Relaxed structures from a DFT study of interstitial O in InGaZnO4 (P2/m)

They can include metastable forms and reference structures, such as a clean host or a free molecule. Learned potentials proposed many of the starting structures, and made any amorphous part.

A periodic cell (Ga24In24O97Zn24, charge +2), relaxed in HSE06:
169
Lattice="-6.6269 -7.6318 8.5523 -6.6422 7.5823 -8.6074 -3.3892 -9.5682 -8.6349" pbc="T T T"
O -9.973 -1.905 -14.975
Ga -8.365 -2.907 -14.759
O -13.313 -5.838 -12.856
O -8.381 -2.923 -12.832
O -10.059 -5.802 -12.704
O -11.656 -2.92 -12.711
O -8.316 2.823 -12.624
In -8.458 -4.852 -11.686
In -11.689 -4.843 -11.704
In -10.008 -1.969 -11.719
In -6.688 -1.979 -11.665
In -8.329 0.886 -11.665
O -6.811 -3.932 -10.775
O -11.714 -6.763 -10.692
O -8.37 -1.037 -10.689
O -10.051 -3.866 -10.568
O -8.421 -6.77 -10.55
O -4.669 -4.579 -8.933
Zn -5.017 -6.795 -8.829
Zn -13.234 -3.862 -8.753
Zn -6.785 -3.803 -8.812
Zn -11.674 -6.746 -8.709
Zn -8.333 -1.004 -8.705
Ga -13.349 -9.627 -8.636
Ga -6.721 -9.59 -8.61
Ga -14.967 -6.755 -8.648
Ga -8.377 -6.751 -8.626
Ga -10.015 -3.874 -8.63
Ga -11.659 -1.025 -8.6
Zn -9.974 1.836 -8.641
Ga -6.671 1.848 -8.592
Ga -8.317 4.714 -8.565
O -13.381 -7.747 -8.449
O -6.732 -7.694 -8.45
O -8.399 -4.852 -8.436
O -10.042 -1.998 -8.405
O -6.712 3.725 -8.401
O -9.976 -7.684 -8.306
O -11.592 -4.809 -8.314
O -6.601 -1.93 -8.341
O -8.262 0.912 -8.286
O -13.376 -9.63 -6.49
O -6.743 -9.567 -6.459
O -15.013 -6.783 -6.478
O -8.371 -6.745 -6.504
O -4.951 -6.549 -6.49
O -10.01 -3.9 -6.457
O -6.5 -3.871 -6.485
O -11.68 -1.027 -6.467
O -5.044 -1.024 -6.456
O -8.348 4.702 -6.453
O -11.606 -6.691 -6.376
O -3.435 -3.903 -6.397
O -6.69 1.834 -6.443
O -9.906 1.874 -6.363
O -4.963 4.777 -6.366
O -9.958 -9.543 -6.314
O -13.214 -3.822 -6.319
O -8.231 -0.992 -6.343
Ga -8.339 -10.507 -6.18
Ga -9.987 -7.653 -6.199
Ga -11.615 -4.814 -6.158
Ga -6.624 -1.963 -6.17
Ga -8.285 0.902 -6.157
Zn -11.672 -10.541 -6.118
Zn -5.037 -10.507 -6.087
Zn -13.302 -7.703 -6.079
Zn -6.658 -7.629 -6.086
Ga -3.361 -7.612 -6.146
Zn -8.296 -4.813 -6.114
Zn -9.971 -1.956 -6.096
Zn -3.332 -1.849 -5.967
Zn -5.001 0.913 -6.036
Zn -6.653 3.769 -6.049
Ga -5.001 -4.795 -5.889
O -9.976 -7.597 -4.251
O -8.352 -10.532 -4.22
O -3.399 -7.612 -4.209
O -11.645 -4.827 -4.213
O -13.276 -1.961 -4.176
O -6.639 -2.002 -4.231
O -8.318 0.905 -4.212
O -3.575 3.642 -4.217
O -9.96 -13.367 -4.087
O -11.599 -10.515 -4.076
O -13.271 -7.687 -4.094
O -6.61 -7.603 -4.099
O -8.259 -4.775 -4.129
O -4.99 -4.801 -4.068
O -9.971 -1.934 -4.109
O -11.599 0.92 -4.052
O -5.006 0.879 -4.054
O -3.32 -1.949 -4.018
In -11.875 -12.577 -3.617
In -8.281 -12.472 -3.208
In -9.968 -9.474 -3.225
In -9.987 -3.863 -3.161
In -8.312 -0.994 -3.163
In -6.666 -9.551 -3.115
In -11.64 -6.711 -3.074
In -8.303 -6.673 -3.107
In -13.279 -3.865 -3.067
In -6.667 1.85 -3.064
In -5.002 -6.718 -2.959
In -6.66 -3.844 -3.04
In -11.621 -1.003 -3.047
In -5.008 -1.01 -3.044
In -1.666 -0.96 -3.037
In -9.953 1.843 -3.045
In -3.386 1.825 -3.026
In -3.31 -3.826 -2.939
O -11.759 -14.344 -2.227
O -6.727 -11.482 -2.121
O -8.338 -8.603 -2.136
O -9.974 -5.745 -2.094
O -11.616 -2.932 -2.072
O -6.703 -0.088 -2.07
O -8.345 -14.3 -1.974
O -11.589 -8.64 -1.99
O -13.294 -5.78 -1.983
O -3.34 -5.766 -2.022
O -8.323 -2.89 -2.026
O -5.035 -2.9 -2.013
O -5.009 -8.628 -1.947
O -6.671 -5.721 -1.919
O -1.656 -2.854 -1.9
O -9.927 -0.069 -1.942
O -3.342 -0.05 -1.915
O -9.708 -11.342 -1.772
O -11.071 -11.665 -1.683
Zn -8.263 -8.561 -0.156
Ga -8.321 -2.894 -0.171
Ga -11.621 -8.623 -0.052
Zn -9.963 -5.759 -0.104
Zn -11.625 -2.903 -0.089
Zn -6.651 -0.041 -0.096
Ga -6.668 -5.741 0.029
Zn -4.997 -2.867 -0.033
O -11.682 -6.75 0.135
O -9.95 -15.225 0.228
O -5.064 -6.724 0.166
O -1.722 -0.981 0.232
O -8.253 -12.456 0.279
Ga -9.701 -11.337 0.311
O -9.958 -9.52 0.257
O -6.617 -9.533 0.279
O -8.257 -6.668 0.3
O -9.853 -3.789 0.346
O -6.763 -3.831 0.264
O -3.288 -3.794 0.312
O -8.348 -1.081 0.27
O -11.566 -0.96 0.281
O -4.943 -0.927 0.343
O -9.915 -5.756 2.198
O -6.678 -5.765 2.155
O -8.224 -8.572 2.293
O -4.909 -2.833 2.284
Ga -10.008 -3.875 2.387
Ga -3.293 -3.823 2.446
Ga -6.62 -9.535 2.492
Ga -8.286 -6.691 2.456
Zn -6.629 -3.827 2.514
Zn -8.222 -12.463 2.592
Zn -4.975 -6.685 2.574
O -8.403 -2.95 2.609
O -8.314 -6.693 4.391
In -6.64 -5.726 5.534
O -6.664 -7.63 6.535
Zn -6.628 -7.624 8.519

A periodic cell (Ga24In24O97Zn24), relaxed in HSE06:
169
Lattice="-6.6269 -7.6318 8.5523 -6.6422 7.5823 -8.6074 -3.3892 -9.5682 -8.6349" pbc="T T T"
O -9.942 -1.933 -14.963
O -13.268 -5.835 -12.891
O -6.753 -5.808 -12.835
O -8.337 -2.918 -12.809
O -9.976 -0.074 -12.763
O -9.996 -5.781 -12.714
O -11.615 -2.904 -12.713
O -8.309 2.805 -12.643
In -11.638 -4.831 -11.713
In -8.376 -4.828 -11.696
In -9.985 -1.97 -11.674
In -6.663 -1.968 -11.65
In -8.324 0.886 -11.647
O -11.693 -6.755 -10.709
O -6.748 -3.899 -10.693
O -8.338 -1.037 -10.658
O -8.374 -6.731 -10.575
O -10.003 -3.873 -10.57
Zn -11.692 -6.72 -8.722
Zn -5.052 -6.709 -8.712
Zn -6.702 -3.88 -8.71
Zn -8.324 -1.028 -8.672
Zn -9.981 1.828 -8.678
Ga -13.357 -9.6 -8.649
Ga -6.703 -9.581 -8.624
Ga -8.366 -6.723 -8.633
Ga -10.037 -3.878 -8.625
Ga -5.018 -1.032 -8.622
Ga -6.67 1.838 -8.593
Ga -8.308 4.712 -8.603
O -13.411 -7.717 -8.471
O -6.761 -7.697 -8.451
O -8.425 -4.845 -8.425
O -10.059 -2 -8.417
O -6.704 3.723 -8.399
O -9.974 -7.645 -8.322
O -11.646 -4.784 -8.335
O -6.611 -1.954 -8.307
O -8.267 0.914 -8.3
O -5.114 -4.849 -8.074
O -13.366 -9.615 -6.498
O -6.7 -9.584 -6.533
O -15.024 -6.787 -6.466
O -8.373 -6.736 -6.483
O -10.057 -3.894 -6.463
O -11.697 -1.045 -6.466
O -8.329 4.709 -6.468
O -9.949 -9.532 -6.352
O -11.617 -6.683 -6.391
O -5.069 -1.02 -6.405
O -6.696 1.838 -6.441
O -9.906 1.874 -6.37
O -3.439 -3.892 -6.332
O -13.261 -3.839 -6.339
O -8.262 -0.972 -6.344
O -4.925 4.778 -6.33
Ga -14.964 -10.541 -6.194
Ga -8.31 -10.505 -6.235
Ga -9.99 -7.638 -6.217
O -4.956 -6.722 -6.245
Ga -11.657 -4.806 -6.165
O -6.663 -3.8 -6.232
Zn -11.665 -10.538 -6.116
Zn -5.014 -10.507 -6.081
Zn -13.319 -7.684 -6.086
Zn -6.681 -7.671 -6.061
Ga -3.343 -7.648 -6.097
Zn -8.356 -4.804 -6.062
Ga -5.08 -4.836 -6.065
Zn -9.986 -1.958 -6.072
Ga -6.657 -1.938 -6.103
Ga -8.293 0.909 -6.142
Zn -6.634 3.778 -6.065
Zn -3.355 -1.908 -6.012
Zn -4.996 0.911 -6.048
O -8.241 -10.464 -4.329
O -9.992 -7.59 -4.271
O -11.649 -4.816 -4.216
O -13.29 -1.959 -4.211
O -6.664 -1.923 -4.158
O -8.304 0.908 -4.2
O -9.998 -13.35 -4.119
O -11.612 -10.548 -4.112
O -13.271 -7.682 -4.1
O -6.643 -7.628 -4.08
O -8.314 -4.778 -4.069
O -5.023 -4.801 -4.145
O -9.954 -1.932 -4.085
O -11.596 0.931 -4.089
O -4.972 0.929 -4.06
O -3.315 -1.918 -4.037
In -8.238 -12.446 -3.303
In -9.951 -9.472 -3.292
In -11.751 -12.497 -3.218
In -6.657 -9.552 -3.093
In -11.645 -6.709 -3.089
In -8.309 -6.675 -3.076
In -5.003 -6.704 -3.056
In -13.293 -3.865 -3.102
In -9.987 -3.85 -3.085
In -6.666 -3.834 -3.063
In -11.628 -0.994 -3.093
In -8.312 -0.987 -3.067
In -4.994 -0.982 -3.052
In -9.944 1.857 -3.071
In -6.641 1.872 -3.071
In -3.339 -3.836 -3.045
In -1.667 -0.96 -3.042
In -3.338 1.863 -3.048
O -11.726 -14.387 -2.146
O -6.649 -11.496 -2.146
O -9.408 -11.144 -2.131
O -8.339 -8.575 -2.13
O -10.007 -5.764 -2.083
O -11.653 -2.911 -2.091
O -5.017 -2.896 -2.053
O -6.668 -0.034 -2.057
O -8.333 -14.293 -2.026
O -11.601 -8.638 -2.012
O -5.004 -8.607 -1.952
O -13.291 -5.774 -1.98
O -3.361 -5.753 -2.05
O -9.955 -0.038 -1.958
O -6.655 -5.732 -1.941
O -8.318 -2.889 -1.947
O -1.669 -2.872 -1.931
O -3.331 -0.029 -1.929
O -10.533 -11.795 -1.567
Zn -6.726 -11.47 -0.168
Zn -8.353 -8.648 -0.154
Ga -8.373 -14.317 -0.08
Zn -9.974 -5.78 -0.1
Zn -11.624 -2.899 -0.109
Zn -4.992 -2.888 -0.082
Zn -6.642 -0.016 -0.085
Ga -5.036 -8.619 -0.01
Ga -6.677 -5.764 -0.006
Ga -8.322 -2.897 -0.015
O -9.967 -15.232 0.228
O -8.422 -12.453 0.229
O -10.052 -9.634 0.235
O -11.692 -6.783 0.154
O -5.065 -6.735 0.191
O -6.712 -3.872 0.206
O -8.354 -1.014 0.196
O -1.699 -0.99 0.182
Ga -10.088 -11.535 0.26
O -6.64 -9.544 0.272
O -8.269 -6.704 0.286
O -9.916 -3.83 0.289
O -3.275 -3.798 0.309
O -11.559 -0.961 0.277
O -4.933 -0.943 0.318
O -6.695 -5.768 2.145
O -9.907 -5.732 2.224
O -8.349 -2.912 2.159
O -8.257 -8.579 2.262
O -4.902 -2.844 2.281
Ga -6.653 -9.547 2.448
Ga -8.291 -6.701 2.442
Ga -9.951 -3.847 2.407
Ga -3.279 -3.821 2.408
Zn -8.307 -12.443 2.54
Zn -4.987 -6.689 2.533
Zn -6.634 -3.829 2.513
O -8.298 -6.691 4.384
In -6.628 -5.711 5.526
O -6.649 -7.632 6.511
Zn -6.619 -7.609 8.502

A periodic cell (Ga24In24O97Zn24, charge -1, net moment 1 μB), relaxed in HSE06:
169
Lattice="-6.6269 -7.6318 8.5523 -6.6422 7.5823 -8.6074 -3.3892 -9.5682 -8.6349" pbc="T T T"
O -9.951 -1.922 -14.898
Ga -8.356 -2.906 -14.748
O -13.342 -5.783 -12.829
O -6.732 -5.801 -12.774
O -8.336 -2.936 -12.799
O -10.021 -0.058 -12.764
O -9.993 -5.809 -12.684
O -11.651 -2.972 -12.735
O -8.311 2.824 -12.667
In -11.68 -4.856 -11.717
In -8.358 -4.845 -11.684
In -9.995 -2.011 -11.744
In -8.337 0.898 -11.669
In -6.692 -1.955 -11.647
O -11.71 -6.763 -10.69
O -6.725 -3.885 -10.659
O -8.374 -1.034 -10.677
O -9.997 -3.917 -10.575
O -8.377 -6.736 -10.527
Ga -13.385 -9.589 -8.654
Zn -11.684 -6.753 -8.707
Zn -5.019 -6.72 -8.732
Zn -6.677 -3.864 -8.677
Ga -11.669 -1.205 -8.666
Zn -8.338 -0.991 -8.694
Ga -6.73 -9.603 -8.582
Ga -8.362 -6.756 -8.589
Ga -10.005 -3.924 -8.64
Ga -5.022 -0.991 -8.581
Ga -6.674 1.852 -8.595
Ga -8.281 4.74 -8.594
O -13.419 -7.712 -8.452
O -6.742 -7.708 -8.426
O -8.393 -4.871 -8.385
O -10.02 -2.059 -8.414
O -6.697 3.735 -8.394
O -9.972 -7.665 -8.305
O -11.616 -4.816 -8.325
O -4.978 -4.788 -8.304
O -6.625 -1.923 -8.292
O -8.284 0.941 -8.311
O -11.701 -0.963 -6.564
O -13.392 -9.606 -6.491
O -6.745 -9.595 -6.458
O -10.053 -3.888 -6.454
O -9.97 -9.558 -6.356
O -15.03 -6.764 -6.443
O -8.385 -6.768 -6.444
O -11.606 -6.701 -6.364
O -3.406 -3.865 -6.442
O -5.047 -1.004 -6.436
O -6.661 1.832 -6.447
O -8.309 4.708 -6.423
O -4.963 -6.674 -6.342
O -13.24 -3.843 -6.346
O -6.6 -3.819 -6.328
O -8.254 -0.962 -6.345
O -4.933 4.783 -6.3
Ga -8.35 -10.536 -6.167
Ga -9.998 -7.679 -6.155
Ga -11.639 -4.819 -6.155
O -9.774 1.908 -6.218
Zn -11.695 -10.533 -6.067
Zn -5.018 -10.513 -6.098
Zn -13.334 -7.676 -6.082
Ga -3.351 -7.63 -6.11
Zn -8.339 -4.807 -6.1
Ga -4.993 -4.804 -6.111
Zn -10.002 -1.929 -6.097
Ga -6.645 -1.934 -6.147
Ga -8.244 0.912 -6.098
Zn -6.66 -7.661 -6.042
Zn -3.346 -1.932 -6.027
Zn -4.985 0.92 -5.993
Zn -6.633 3.769 -6.033
O -13.289 -1.95 -4.253
O -8.358 -10.506 -4.219
O -10.007 -7.674 -4.212
O -11.642 -4.832 -4.211
O -5.004 -4.818 -4.18
O -6.657 -1.925 -4.203
O -8.259 0.89 -4.154
O -10.003 -13.262 -4.112
O -11.651 -10.503 -4.084
O -13.282 -7.669 -4.094
O -6.63 -7.642 -4.055
O -8.331 -4.784 -4.124
O -9.97 -1.928 -4.117
O -11.531 0.887 -4.102
O -3.344 -1.939 -4.043
O -4.987 0.921 -4.017
In -11.674 -12.438 -3.102
In -8.357 -12.436 -3.1
In -9.996 -9.572 -3.071
In -6.692 -9.598 -3.125
In -11.645 -6.72 -3.064
In -8.341 -6.707 -3.135
In -13.295 -3.861 -3.129
In -9.988 -3.85 -3.108
In -6.668 -3.82 -3.149
In -3.355 -3.839 -3.052
In -11.632 -0.99 -3.097
In -8.325 -0.986 -3.074
In -9.956 1.873 -3.096
In -5.001 -0.996 -3.015
In -1.698 -0.986 -3.016
In -6.644 1.858 -3.019
In -3.355 1.869 -2.968
In -5.004 -6.744 -2.935
O -11.667 -14.384 -2.165
O -6.715 -11.505 -2.1
O -8.347 -8.599 -2.074
O -9.981 -5.771 -2.076
O -3.332 -5.72 -2.058
O -11.662 -2.908 -2.111
O -8.375 -14.349 -2.037
O -10.001 -11.456 -1.961
O -5.012 -8.823 -2.032
O -11.651 -8.626 -1.97
O -13.295 -5.762 -1.988
O -6.724 -5.666 -2.043
O -8.349 -2.876 -2.001
O -5.043 -2.924 -2.04
O -6.675 -0.067 -2.027
O -9.97 -0.037 -1.955
O -1.649 -2.859 -1.936
O -3.365 -0.057 -1.871
O -5.104 -7.01 -0.467
Ga -6.638 -5.654 -0.174
Ga -8.385 -14.346 -0.122
Zn -6.699 -11.522 -0.124
Zn -8.304 -8.561 -0.084
Zn -9.94 -5.746 -0.076
Zn -3.356 -5.693 -0.061
Zn -11.64 -2.891 -0.121
Ga -8.398 -2.842 -0.055
Ga -10.012 -11.473 -0.029
Zn -5.013 -2.939 -0.028
Zn -6.645 -0.046 -0.049
O -11.677 -6.745 0.13
O -8.413 -12.482 0.162
O -10.033 -9.584 0.167
O -6.842 -3.772 0.204
O -8.395 -0.985 0.188
O -1.686 -0.96 0.222
O -9.955 -15.259 0.272
O -6.658 -9.606 0.292
O -9.952 -3.801 0.272
O -3.217 -3.72 0.313
O -11.595 -0.95 0.276
O -4.943 -0.962 0.35
O -8.152 -6.593 0.38
O -5.127 -5.45 0.877
O -8.27 -8.568 2.212
O -9.937 -5.705 2.213
O -8.393 -2.881 2.196
O -4.909 -2.844 2.277
Ga -6.64 -9.525 2.42
Ga -3.275 -3.809 2.448
Zn -8.321 -12.416 2.508
Ga -8.344 -6.693 2.502
Zn -4.993 -6.588 2.529
Ga -9.957 -3.825 2.475
Zn -6.666 -3.824 2.486
O -6.821 -5.751 2.814
O -8.51 -6.807 4.446
In -6.687 -5.735 5.225
O -6.668 -7.6 6.442
Zn -6.628 -7.587 8.416
